Relaxed structures: P63/mmc Co(0001) on Pm-3m YAg(111)

4 cells of Co(0001) on 1 of YAg(111), with [2-1-10] along [10-1]; the film is strained by +3.5% and +3.5% in the plane and −3.9% along its normal. The learned potential PET-MAD placed the film on the substrate, for up to three pairs of terminations. DFT then relaxed up to 6 Å on each side of the interface, with the rest of the substrate held and the rest of the film rigid, and the same atoms of each slab alone.

The interface (Ag6Co24Y6), relaxed in r2SCAN+rVV10:
36
Lattice="5.1053 0 0 -2.5527 4.4213 0 0 0 35.84" pbc="T T F"
Y 5.094 0.003 6.598
Ag -0.011 2.949 7.627
Y 2.546 1.473 8.582
Ag 5.099 0.002 9.569
Y 0.001 2.947 10.662
Ag 2.553 1.474 11.721
Y 0 0 12.763
Ag 0 2.947 13.801
Y 2.544 1.478 14.726
Ag 5.093 0.005 15.965
Y -0.011 2.951 17.112
Ag 2.55 1.472 17.578
Co 2.554 4.415 19.33
Co -1.255 2.21 19.72
Co 1.271 2.208 19.723
Co 0.007 4.396 19.719
Co 1.238 0.704 21.547
Co 3.871 0.707 21.545
Co 2.557 2.989 21.547
Co 0.004 2.94 21.611
Co 2.566 0 23.561
Co 1.3 2.192 23.561
Co 3.83 2.191 23.561
Co -2.539 4.408 23.588
Co 1.288 0.725 25.506
Co 3.84 0.725 25.506
Co 0.011 2.936 25.506
Co 2.564 2.936 25.506
Co -1.265 2.199 27.43
Co 1.288 2.199 27.43
Co -2.541 4.409 27.43
Co 0.011 4.409 27.43
Co 1.288 0.725 29.354
Co 3.84 0.725 29.354
Co 0.011 2.936 29.354
Co 2.564 2.936 29.354

The strained slab of P63/mmc Co(0001) alone (Co24), relaxed in r2SCAN+rVV10:
24
Lattice="5.1053 0 0 -2.5527 4.4213 0 0 0 23.04" pbc="T T F"
Co 1.279 2.204 6.668
Co 3.832 2.204 6.668
Co 0.003 4.415 6.668
Co 2.556 4.415 6.668
Co 1.272 0.735 8.544
Co 3.825 0.735 8.544
Co -0.004 2.945 8.544
Co 2.548 2.945 8.544
Co -1.266 2.2 10.555
Co 1.286 2.2 10.555
Co -2.542 4.411 10.555
Co 0.01 4.411 10.555
Co 1.283 0.728 12.482
Co 3.836 0.728 12.482
Co 0.007 2.939 12.482
Co 2.56 2.939 12.482
Co -1.269 2.202 14.406
Co 1.283 2.202 14.406
Co -2.546 4.412 14.406
Co 0.007 4.412 14.406
Co 1.283 0.728 16.33
Co 3.836 0.728 16.33
Co 0.007 2.939 16.33
Co 2.56 2.939 16.33

The interface (Ag6Co24Y6), relaxed in r2SCAN+rVV10:
36
Lattice="5.1053 0 0 -2.5527 4.4213 0 0 0 35.84" pbc="T T F"
Ag 0.001 2.954 6.739
Y 2.552 1.475 7.458
Ag 5.102 0 8.499
Y -0.002 2.948 9.585
Ag 2.548 1.476 10.525
Y 0 0 11.62
Ag 0 2.948 12.662
Y 2.562 1.471 13.791
Ag -2.541 4.418 14.47
Y 0.003 2.952 15.767
Ag 2.554 1.481 17.25
Y 0.001 0.007 17.401
Co 0.001 2.962 19.135
Co 1.312 0.774 19.609
Co 3.79 0.775 19.606
Co 2.551 2.918 19.61
Co -1.224 2.257 21.447
Co 1.22 2.258 21.447
Co -0.001 4.376 21.447
Co -0.004 0.017 21.474
Co 1.282 0.758 23.42
Co 3.818 0.759 23.421
Co 2.55 2.955 23.42
Co -0.004 2.965 23.479
Co -0.005 0.019 25.379
Co 2.547 0.019 25.379
Co -1.282 2.229 25.379
Co 1.271 2.229 25.379
Co 1.271 0.755 27.303
Co 3.824 0.755 27.303
Co -0.005 2.966 27.303
Co 2.547 2.966 27.303
Co -0.005 0.019 29.227
Co 2.547 0.019 29.227
Co -1.282 2.229 29.227
Co 1.271 2.229 29.227
